Relaxed structures: C2/m CuAl(001) on I-42d CuAlTe2(001)

3 cells of CuAl(001) on 2 of CuAlTe2(001), with [1-30] along [110]; the film is strained by +0.9% and −1.2% in the plane and +0.1% along its normal. The learned potential PET-MAD placed the film on the substrate, for up to three pairs of terminations. DFT then relaxed up to 6 Å on each side of the interface, with the rest of the substrate held and the rest of the film rigid, and the same atoms of each slab alone.

The interface (59 Al, 59 Cu and 28 Te atoms), relaxed in r2SCAN+rVV10:
146
Lattice="6.0173 6.0173 0 -6.0173 6.0173 0 0 0 50.4" pbc="T T F"
Te -1.604 4.869 6.646
Te 4.414 4.869 6.646
Cu -2.387 3.642 8.644
Cu 3.63 3.642 8.644
Al -0.543 5.573 8.738
Al 5.474 5.573 8.738
Te -1.598 1.603 10.007
Te -4.499 4.511 9.965
Te 1.518 4.511 9.965
Te -1.598 7.62 10.007
Al 0.026 3.001 11.512
Cu -3.025 6.016 11.464
Cu 2.993 6.016 11.464
Al 0.026 9.018 11.512
Te -1.504 4.566 12.994
Te 4.513 4.566 12.994
Te -4.513 7.468 12.994
Te 1.504 7.468 12.994
Cu 0 0 14.489
Al -3.009 3.009 14.489
Al 3.009 3.009 14.489
Cu 0 6.017 14.489
Te -1.451 1.504 15.984
Te 1.451 4.513 15.984
Te -1.451 7.522 15.984
Te 1.451 10.53 15.984
Cu 0 3.009 17.479
Al -3.009 6.017 17.479
Al 3.009 6.017 17.479
Cu 0 9.026 17.479
Te 1.504 1.558 18.974
Te -1.504 4.459 18.974
Te 1.504 7.575 18.974
Te -1.504 10.477 18.974
Al 0 0 20.469
Cu -3.009 3.009 20.469
Cu 3.009 3.009 20.469
Al 0 6.017 20.469
Te -4.459 4.513 21.964
Te 1.558 4.513 21.964
Te -1.558 7.522 21.964
Te 4.459 7.522 21.964
Al 0.011 3.055 23.435
Cu -3.052 6.028 23.417
Cu 3.019 5.966 23.527
Al 0.012 9.039 23.458
Te 1.493 1.504 24.928
Te -1.597 4.553 24.901
Te 1.43 7.428 25.003
Te -1.424 10.532 24.99
Al -2.284 8.374 26.398
Cu -0.519 6.342 26.498
Al 3.067 8.901 26.578
Cu -0.075 1.966 27.09
Te 1.555 4.303 27.172
Te -4.409 5.109 27.233
Cu 5.4 5.872 28.298
Cu -2.255 6.048 28.314
Cu -0.649 7.953 28.301
Cu -0.66 3.922 28.415
Cu 3.743 3.874 28.501
Cu 3.862 7.823 28.481
Al 1.662 7.869 29.457
Al -0.222 9.893 29.721
Al -0.218 1.825 29.795
Al -4.171 5.869 29.847
Al -0.332 5.947 29.757
Al 1.756 3.929 29.854
Al -2.35 3.745 30.129
Al 3.693 5.921 30.095
Al -2.335 7.943 30.149
Cu 1.531 5.908 31.345
Cu 1.554 1.878 31.379
Cu -0.122 3.897 31.392
Cu -0.08 7.901 31.403
Cu 1.565 9.879 31.353
Cu -0.081 11.874 31.412
Al -0.82 1.868 32.691
Cu -2.292 3.865 32.729
Al 2.241 3.892 32.74
Al -3.762 5.873 32.738
Al -0.835 5.896 32.706
Cu 3.721 5.891 32.703
Cu -2.311 7.896 32.732
Al 2.237 7.884 32.661
Al -0.837 9.894 32.689
Cu 1.476 1.865 33.992
Cu 1.476 5.876 33.992
Cu 1.476 9.888 33.992
Cu -0.157 3.889 34.081
Cu 5.86 5.894 34.081
Cu -0.157 7.9 34.081
Al -2.271 3.863 35.3
Al 3.747 5.869 35.3
Al -2.271 7.875 35.3
Al 1.73 3.878 35.533
Al -4.287 5.884 35.533
Al 1.73 7.889 35.533
Al -0.282 1.889 35.763
Al -0.282 5.901 35.763
Al -0.282 9.912 35.763
Cu 3.622 3.87 36.982
Cu -2.396 5.875 36.982
Cu 3.622 7.881 36.982
Cu 1.989 5.892 37.069
Cu -4.028 7.898 37.069
Cu 1.989 9.904 37.069
Cu -0.234 1.874 38.341
Al -1.685 3.878 38.314
Cu -0.234 5.886 38.341
Al 4.333 5.884 38.314
Al -1.685 7.89 38.314
Cu -0.234 9.897 38.341
Al 1.212 3.879 38.366
Al -4.805 5.884 38.366
Al 1.212 7.89 38.366
Cu 3.558 3.879 39.613
Cu -2.459 5.885 39.613
Cu 3.558 7.891 39.613
Cu 1.939 5.884 39.669
Cu -4.079 7.89 39.669
Cu 1.939 9.896 39.669
Al -0.195 1.875 40.862
Al -0.195 5.887 40.862
Al -0.195 9.898 40.862
Al -2.181 3.88 41.122
Al 3.836 5.886 41.122
Al -2.181 7.892 41.122
Al 1.806 3.88 41.363
Al -4.212 5.886 41.363
Al 1.806 7.892 41.363
Cu -0.327 3.88 42.643
Cu 5.69 5.886 42.643
Cu -0.327 7.892 42.643
Cu -1.88 5.885 42.712
Cu 4.137 7.891 42.712
Cu -1.88 9.897 42.712
Al 0.525 1.873 43.711
Al 0.525 5.885 43.711
Al 0.525 9.896 43.711
Cu 1.912 3.878 43.844
Cu -4.105 5.883 43.844
Cu 1.912 7.889 43.844
Al -2.696 3.879 43.87
Al 3.321 5.884 43.87
Al -2.696 7.89 43.87

The strained slab of C2/m CuAl(001) alone (45 Al and 45 Cu atoms), relaxed in r2SCAN+rVV10:
90
Lattice="6.0173 6.0173 0 -6.0173 6.0173 0 0 0 28.8" pbc="T T F"
Cu -0.573 3.9 6.681
Cu 5.445 5.906 6.681
Cu -0.573 7.912 6.681
Cu 3.854 3.9 6.757
Cu -2.164 5.906 6.757
Cu 3.854 7.912 6.757
Al 1.694 3.9 7.809
Al -4.323 5.906 7.809
Al 1.694 7.912 7.809
Al -0.124 1.895 7.911
Al -0.124 5.906 7.911
Al -0.124 9.918 7.911
Al -2.406 3.9 8.243
Al 3.611 5.906 8.243
Al -2.406 7.912 8.243
Cu 1.559 1.894 9.588
Cu -0.097 3.901 9.599
Cu 1.559 5.905 9.588
Cu -0.097 7.913 9.599
Cu 1.559 9.917 9.588
Cu -0.097 11.924 9.599
Al 2.269 3.898 10.838
Al -3.748 5.904 10.838
Al 2.269 7.909 10.838
Al -0.818 1.897 10.874
Cu -2.28 3.901 10.893
Al -0.818 5.909 10.874
Cu 3.738 5.906 10.893
Cu -2.28 7.912 10.893
Al -0.818 9.92 10.874
Cu 1.512 1.886 12.161
Cu -0.121 3.91 12.25
Cu 1.512 5.897 12.161
Cu 5.896 5.915 12.25
Cu -0.121 7.921 12.25
Cu 1.512 9.909 12.161
Al -2.234 3.884 13.469
Al 3.783 5.89 13.469
Al -2.234 7.896 13.469
Al 1.766 3.899 13.701
Al -4.251 5.905 13.701
Al 1.766 7.91 13.701
Al -0.246 1.91 13.931
Al -0.246 5.921 13.931
Al -0.246 9.933 13.931
Cu 3.658 3.891 15.15
Cu -2.36 5.896 15.15
Cu 2.025 5.913 15.237
Cu -3.992 7.919 15.237
Cu 3.658 7.902 15.15
Cu 2.025 9.925 15.237
Cu -0.198 1.895 16.509
Al -1.648 3.899 16.483
Al 1.248 3.9 16.534
Al -4.769 5.905 16.534
Cu -0.198 5.907 16.509
Al 4.369 5.905 16.483
Al -1.648 7.911 16.483
Al 1.249 7.911 16.534
Cu -0.198 9.918 16.509
Cu 3.594 3.9 17.781
Cu -2.423 5.906 17.781
Cu 1.975 5.905 17.837
Cu -4.043 7.911 17.837
Cu 3.594 7.912 17.781
Cu 1.975 9.917 17.837
Al -0.159 1.896 19.031
Al -0.159 5.908 19.031
Al -0.159 9.919 19.031
Al -2.145 3.901 19.29
Al 3.872 5.907 19.29
Al -2.145 7.913 19.29
Al 1.842 3.901 19.531
Al -4.176 5.907 19.531
Al 1.842 7.913 19.531
Cu -0.291 3.901 20.812
Cu 5.726 5.907 20.812
Cu -0.291 7.913 20.812
Cu -1.844 1.895 20.88
Cu -1.844 5.906 20.88
Cu -1.844 9.918 20.88
Al 0.561 1.894 21.88
Al 0.561 5.906 21.88
Al 0.561 9.917 21.88
Al -2.66 3.9 22.038
Cu 1.948 3.899 22.012
Cu -4.069 5.904 22.012
Al 3.357 5.905 22.038
Al -2.66 7.911 22.038
Cu 1.948 7.91 22.012

The interface (59 Al, 59 Cu and 28 Te atoms), relaxed in r2SCAN+rVV10:
146
Lattice="6.0173 6.0173 0 -6.0173 6.0173 0 0 0 50.4" pbc="T T F"
Te -1.604 4.869 6.665
Te 4.414 4.869 6.665
Cu -2.387 3.642 8.663
Cu 3.63 3.642 8.663
Al -0.543 5.573 8.757
Al 5.474 5.573 8.757
Te -1.598 1.603 10.026
Te -4.499 4.511 9.984
Te 1.518 4.511 9.984
Te -1.598 7.62 10.026
Al 0.026 3.001 11.531
Cu -3.025 6.016 11.483
Cu 2.993 6.016 11.483
Al 0.026 9.018 11.531
Te -1.504 4.566 13.013
Te 4.513 4.566 13.013
Te -4.513 7.468 13.013
Te 1.504 7.468 13.013
Cu 0 0 14.508
Al -3.009 3.009 14.508
Al 3.009 3.009 14.508
Cu 0 6.017 14.508
Te -1.451 1.504 16.003
Te 1.451 4.513 16.003
Te -1.451 7.522 16.003
Te 1.451 10.53 16.003
Cu 0 3.009 17.498
Al -3.009 6.017 17.498
Al 3.009 6.017 17.498
Cu 0 9.026 17.498
Te 1.504 1.558 18.993
Te -1.504 4.459 18.993
Te 1.504 7.575 18.993
Te -1.504 10.477 18.993
Al 0 0 20.488
Cu -3.009 3.009 20.488
Cu 3.009 3.009 20.488
Al 0 6.017 20.488
Te -4.459 4.513 21.983
Te 1.558 4.513 21.983
Te -1.558 7.522 21.983
Te 4.459 7.522 21.983
Cu -3.075 6.048 23.431
Al 0.008 3.05 23.453
Al 0.025 9.021 23.486
Cu 2.979 5.994 23.552
Te -1.62 4.54 24.889
Te 1.47 1.483 24.972
Te -1.488 10.481 24.969
Te 1.408 7.408 25.087
Al -2.344 8.368 26.433
Cu -0.529 6.216 26.578
Al 3.082 8.931 26.61
Cu -0.335 1.599 26.94
Te 1.539 4.318 27.221
Te -4.586 5.013 27.218
Cu -0.8 3.684 28.26
Cu -2.315 5.79 28.312
Cu 5.189 5.69 28.412
Cu -0.873 7.775 28.376
Cu 3.79 7.695 28.507
Cu -2.321 9.7 28.545
Al -0.031 5.751 29.47
Al 0.016 1.684 29.629
Al -3.065 3.698 29.576
Al 2.892 5.727 29.615
Al 0.002 9.712 29.614
Cu 1.46 7.721 29.675
Cu 1.43 3.719 29.812
Cu -4.528 5.706 29.779
Al -3.117 7.732 29.782
Cu -0.774 3.716 30.896
Cu -2.374 5.701 31.007
Cu 5.276 5.7 30.983
Cu -0.723 7.72 30.956
Cu 3.616 7.717 31.044
Cu 3.601 3.743 31.09
Al 1.499 3.699 32.29
Al -4.49 5.714 32.271
Al 1.512 7.723 32.271
Al -0.514 1.712 32.5
Al -0.487 5.716 32.464
Al -0.501 9.717 32.495
Al -2.513 3.711 32.715
Al 3.492 5.706 32.737
Al -2.498 7.729 32.744
Cu 1.38 1.695 33.971
Cu 1.38 5.707 33.971
Cu 1.38 9.718 33.971
Cu -0.253 3.718 34.058
Cu -0.253 7.729 34.058
Cu -0.253 11.741 34.058
Cu -2.476 3.711 35.33
Al 2.091 3.71 35.304
Al -3.927 5.715 35.304
Cu 3.541 5.717 35.33
Cu -2.476 7.723 35.33
Al 2.091 7.721 35.304
Al -1.03 1.704 35.355
Al -1.03 5.716 35.355
Al -1.03 9.727 35.355
Cu 1.316 1.696 36.598
Cu 1.316 5.708 36.598
Cu 1.316 9.719 36.598
Cu -0.318 3.72 36.688
Cu 5.7 5.726 36.688
Cu -0.318 7.731 36.688
Al -2.431 3.695 37.907
Al 3.586 5.7 37.907
Al -2.431 7.706 37.907
Al 1.57 3.709 38.139
Al -4.448 5.715 38.139
Al 1.57 7.721 38.139
Al -0.443 1.72 38.369
Al -0.443 5.732 38.369
Al -0.443 9.743 38.369
Cu 3.459 3.705 39.588
Cu -2.558 5.711 39.588
Cu 1.836 5.715 39.634
Cu -4.181 7.72 39.634
Cu 3.459 7.717 39.588
Cu 1.836 9.726 39.634
Cu -0.373 1.702 40.883
Al -1.829 3.707 40.923
Cu -0.373 5.714 40.883
Al 4.189 5.713 40.923
Al -1.829 7.718 40.923
Cu -0.373 9.726 40.883
Al 1.075 3.708 40.959
Al -4.943 5.713 40.959
Al 1.075 7.719 40.959
Cu 3.432 3.707 42.218
Cu -2.585 5.713 42.218
Cu 3.432 7.719 42.218
Cu 1.807 5.713 42.273
Cu -4.21 7.719 42.273
Cu 1.807 9.725 42.273
Al -0.397 1.704 43.446
Al -0.396 5.716 43.446
Al -0.396 9.727 43.446
Al -2.284 3.708 43.843
Al 3.733 5.713 43.843
Al -2.284 7.719 43.843
Al 1.533 3.708 43.853
Al -4.485 5.714 43.853
Al 1.533 7.72 43.853

The strained slab of C2/m CuAl(001) alone (45 Al and 45 Cu atoms), relaxed in r2SCAN+rVV10:
90
Lattice="6.0173 6.0173 0 -6.0173 6.0173 0 0 0 28.8" pbc="T T F"
Cu -0.88 3.67 6.684
Cu -2.255 5.676 6.712
Cu 5.137 5.676 6.684
Cu -0.88 7.681 6.684
Cu 3.763 7.682 6.712
Cu -2.255 9.687 6.712
Al 0.034 1.664 7.739
Al 0.034 5.676 7.739
Al 0.034 9.687 7.739
Al -3.14 3.67 7.779
Al 2.878 5.676 7.779
Al -3.14 7.682 7.78
Cu 1.443 3.67 7.923
Cu -4.575 5.676 7.923
Cu 1.443 7.682 7.923
Cu -0.738 3.671 9.206
Cu 5.28 5.677 9.206
Cu -0.738 7.682 9.206
Cu 3.605 3.67 9.254
Cu -2.413 5.676 9.254
Cu 3.605 7.682 9.254
Al 1.512 3.668 10.463
Al -4.505 5.673 10.463
Al 1.512 7.679 10.463
Al -0.48 1.666 10.655
Al -0.48 5.678 10.655
Al -0.48 9.689 10.655
Al -2.537 3.67 10.905
Al 3.481 5.676 10.905
Al -2.537 7.682 10.905
Cu 1.382 1.655 12.155
Cu -0.25 3.678 12.242
Cu 1.382 5.667 12.155
Cu -0.25 7.689 12.242
Cu 1.382 9.678 12.155
Cu -0.251 11.701 12.242
Al -1.027 1.664 13.539
Cu -2.473 3.671 13.514
Al 2.093 3.67 13.487
Al -3.924 5.676 13.487
Al -1.027 5.676 13.539
Cu 3.544 5.677 13.514
Cu -2.473 7.683 13.514
Al 2.093 7.681 13.487
Al -1.027 9.687 13.539
Cu 1.318 1.656 14.782
Cu 1.318 5.668 14.782
Cu 1.318 9.679 14.782
Cu -0.315 3.68 14.871
Cu -0.315 7.691 14.871
Cu -0.315 11.703 14.871
Al -2.429 3.655 16.09
Al 3.589 5.66 16.09
Al -2.429 7.666 16.09
Al 1.572 3.669 16.323
Al -4.445 5.675 16.323
Al 1.572 7.681 16.323
Al -0.44 1.68 16.553
Al -0.44 5.692 16.553
Al -0.44 9.703 16.553
Cu 3.461 3.665 17.772
Cu -2.556 5.671 17.772
Cu 1.838 5.675 17.817
Cu -4.179 7.68 17.817
Cu 3.462 7.677 17.772
Cu 1.838 9.686 17.817
Cu -0.371 1.662 19.067
Al -1.826 3.667 19.107
Al 1.077 3.668 19.142
Al -4.94 5.673 19.142
Cu -0.371 5.674 19.067
Al 4.191 5.673 19.107
Al -1.826 7.678 19.107
Al 1.077 7.679 19.142
Cu -0.371 9.685 19.067
Cu 3.435 3.667 20.401
Cu -2.583 5.673 20.401
Cu 3.435 7.679 20.401
Cu 1.81 5.673 20.456
Cu -4.208 7.679 20.456
Cu 1.809 9.685 20.456
Al -0.394 1.664 21.629
Al -0.394 5.676 21.629
Al -0.394 9.687 21.629
Al -2.282 3.667 22.026
Al 1.535 3.668 22.037
Al -4.482 5.674 22.037
Al 3.736 5.673 22.026
Al -2.282 7.679 22.026
Al 1.535 7.68 22.037

The interface (59 Al, 59 Cu and 28 Te atoms), relaxed in r2SCAN+rVV10:
146
Lattice="6.0173 6.0173 0 -6.0173 6.0173 0 0 0 51.2" pbc="T T F"
Te -1.604 4.869 6.878
Te 4.414 4.869 6.878
Cu -2.387 3.642 8.876
Cu 3.63 3.642 8.876
Al -0.543 5.573 8.97
Al 5.474 5.573 8.97
Te -1.598 1.603 10.239
Te -4.499 4.511 10.197
Te 1.518 4.511 10.197
Te -1.598 7.62 10.239
Al 0.026 3.001 11.744
Cu -3.025 6.016 11.696
Cu 2.993 6.016 11.696
Al 0.026 9.018 11.744
Te -1.504 4.566 13.226
Te 4.513 4.566 13.226
Te -4.513 7.468 13.226
Te 1.504 7.468 13.226
Cu 0 0 14.721
Al -3.009 3.009 14.721
Al 3.009 3.009 14.721
Cu 0 6.017 14.721
Te -1.451 1.504 16.216
Te 1.451 4.513 16.216
Te -1.451 7.522 16.216
Te 1.451 10.53 16.216
Cu 0 3.009 17.711
Al -3.009 6.017 17.711
Al 3.009 6.017 17.711
Cu 0 9.026 17.711
Te 1.504 1.558 19.206
Te -1.504 4.459 19.206
Te 1.504 7.575 19.206
Te -1.504 10.477 19.206
Al 0 0 20.701
Cu -3.009 3.009 20.701
Cu 3.009 3.009 20.701
Al 0 6.017 20.701
Te -4.459 4.513 22.196
Te 1.558 4.513 22.196
Te -1.558 7.522 22.196
Te 4.459 7.522 22.196
Cu -3.04 6.003 23.644
Al 0.033 3.014 23.673
Al 0.01 9.077 23.689
Cu 2.901 6.078 23.762
Te -1.678 4.382 25.114
Te -4.503 7.433 25.145
Te 4.518 4.597 25.163
Te 1.295 7.463 25.305
Al 3.587 8.197 26.61
Cu -0.504 0.522 26.715
Cu -0.591 6.133 26.808
Al -2.617 8.774 26.787
Te 1.326 4.394 27.161
Te -4.124 5.049 27.552
Cu 4.283 7.236 28.801
Al -0.198 3.201 28.999
Al -0.226 7.233 28.954
Al -0.436 11.173 28.988
Cu -1.685 5.252 29.099
Cu -1.789 9.163 29.134
Al 2.798 5.194 29.159
Al -3.209 7.243 29.181
Al -3.096 3.151 29.257
Cu 0.4 1.194 30.296
Cu 2.047 7.194 30.342
Cu 0.409 9.182 30.314
Cu -3.967 5.201 30.384
Cu 0.429 5.204 30.444
Cu 2.058 3.181 30.494
Al -1.851 5.221 31.605
Al 4.169 7.202 31.556
Al -1.857 9.157 31.651
Al 0.132 11.205 31.821
Al 0.154 3.179 31.883
Al 0.152 7.198 31.87
Al 2.185 5.195 32.141
Al -3.869 7.199 32.142
Al 2.163 9.182 32.097
Cu -1.749 3.187 33.317
Cu 4.287 5.184 33.323
Cu -1.74 7.184 33.346
Cu -0.103 1.161 33.395
Cu -0.084 5.185 33.402
Cu -0.077 9.2 33.4
Al 0.685 3.177 34.726
Al -2.436 5.183 34.674
Cu 2.131 5.184 34.7
Cu -3.886 7.19 34.7
Al 0.685 7.189 34.726
Al 3.582 7.188 34.674
Al -2.436 9.194 34.674
Cu 2.131 9.196 34.7
Al 0.685 11.2 34.726
Cu -1.661 3.169 35.969
Cu 4.357 5.175 35.969
Cu -1.661 7.18 35.969
Cu -0.027 1.181 36.058
Cu -0.027 5.193 36.058
Cu -0.027 9.204 36.058
Al 2.086 5.167 37.277
Al -3.931 7.173 37.277
Al 2.086 9.179 37.277
Al -1.915 5.182 37.509
Al 4.103 7.188 37.509
Al -1.915 9.193 37.509
Al 0.098 3.193 37.739
Al 0.098 7.205 37.739
Al 0.098 11.216 37.739
Cu -2.173 3.185 39.045
Cu 2.211 3.168 38.958
Cu -3.806 5.174 38.958
Cu 3.844 5.191 39.045
Cu -2.173 7.196 39.045
Cu 2.211 7.179 38.958
Cu 0.046 3.177 40.3
Al -1.394 5.184 40.346
Al 1.485 5.18 40.286
Al -4.533 7.186 40.286
Cu 0.046 7.189 40.3
Al 4.623 7.19 40.346
Al -1.394 9.195 40.346
Al 1.485 9.191 40.286
Cu 0.046 11.2 40.3
Cu -2.148 3.176 41.583
Cu 2.245 3.177 41.56
Cu -3.772 5.183 41.56
Cu 3.869 5.182 41.583
Cu -2.148 7.188 41.583
Cu 2.245 7.188 41.56
Al -0.07 3.178 42.878
Al -0.07 7.189 42.878
Al -0.07 11.201 42.878
Al 2.164 5.182 43.218
Al -3.853 7.188 43.218
Al 2.164 9.194 43.218
Al -1.996 5.183 43.322
Al 4.022 7.188 43.322
Al -1.996 9.194 43.322
Cu 0.138 1.171 44.381
Cu 0.138 5.183 44.381
Cu 0.138 9.194 44.381
Cu 1.762 3.178 44.45
Cu -4.255 5.183 44.45
Cu 1.762 7.189 44.45

The strained slab of C2/m CuAl(001) alone (45 Al and 45 Cu atoms), relaxed in r2SCAN+rVV10:
90
Lattice="6.0173 6.0173 0 -6.0173 6.0173 0 0 0 28.8" pbc="T T F"
Al -0.39 3.162 6.683
Cu -1.803 5.168 6.723
Al -0.39 7.174 6.683
Cu 4.214 7.174 6.723
Cu -1.803 9.18 6.723
Al -0.39 11.185 6.683
Al 2.82 5.168 6.841
Al -3.197 7.174 6.841
Al 2.82 9.18 6.841
Cu 0.407 1.157 7.833
Cu 0.407 5.168 7.833
Cu 0.407 9.18 7.833
Cu 1.991 3.162 7.922
Cu -4.026 5.168 7.922
Cu 1.991 7.174 7.922
Al -1.906 5.168 9.205
Al 4.112 7.174 9.205
Al -1.906 9.18 9.205
Al 0.109 3.162 9.439
Al 0.109 7.174 9.439
Al 0.109 11.185 9.439
Al 2.102 5.168 9.717
Al -3.916 7.174 9.717
Al 2.101 9.18 9.717
Cu -1.784 3.163 10.933
Cu 4.234 5.168 10.933
Cu -1.784 7.174 10.933
Cu -0.148 1.157 10.995
Cu -0.148 5.168 10.995
Cu -0.148 9.18 10.995
Al 0.631 3.163 12.316
Al -2.49 5.168 12.264
Cu 2.077 5.17 12.29
Cu -3.94 7.176 12.29
Al 0.631 7.174 12.316
Al 3.528 7.174 12.264
Al -2.49 9.18 12.264
Cu 2.077 9.181 12.29
Al 0.631 11.186 12.316
Cu -0.081 1.167 13.648
Cu -1.715 3.155 13.559
Cu -0.081 5.178 13.648
Cu 4.303 5.16 13.559
Cu -1.715 7.166 13.559
Cu -0.081 9.19 13.648
Al 2.032 5.153 14.867
Al -3.985 7.159 14.867
Al 2.032 9.165 14.867
Al -1.969 5.168 15.099
Al 4.049 7.173 15.099
Al -1.969 9.179 15.099
Al 0.044 3.179 15.329
Al 0.044 7.19 15.329
Al 0.044 11.202 15.329
Cu 2.157 3.154 16.548
Cu -3.86 5.159 16.548
Cu 2.157 7.165 16.548
Cu -2.227 3.17 16.635
Cu 3.79 5.176 16.635
Cu -2.227 7.182 16.635
Cu -0.008 3.163 17.89
Al -1.448 5.169 17.936
Al 1.431 5.165 17.877
Al -4.587 7.171 17.877
Cu -0.008 7.174 17.89
Al 4.57 7.175 17.936
Al -1.448 9.181 17.936
Al 1.431 9.177 17.877
Cu -0.008 11.186 17.89
Cu -2.202 3.162 19.172
Cu 2.191 3.163 19.15
Cu -3.826 5.168 19.15
Cu 3.815 5.168 19.172
Cu -2.202 7.173 19.172
Cu 2.191 7.174 19.15
Al -0.124 3.163 20.468
Al -0.124 7.175 20.468
Al -0.124 11.186 20.468
Al 2.11 5.168 20.808
Al -3.907 7.174 20.808
Al 2.11 9.179 20.808
Al -2.05 5.168 20.912
Al 3.968 7.174 20.912
Al -2.05 9.18 20.912
Cu 0.084 1.157 21.971
Cu 1.708 3.163 22.04
Cu -4.309 5.169 22.04
Cu 0.084 5.168 21.971
Cu 1.708 7.175 22.04
Cu 0.084 9.18 21.971
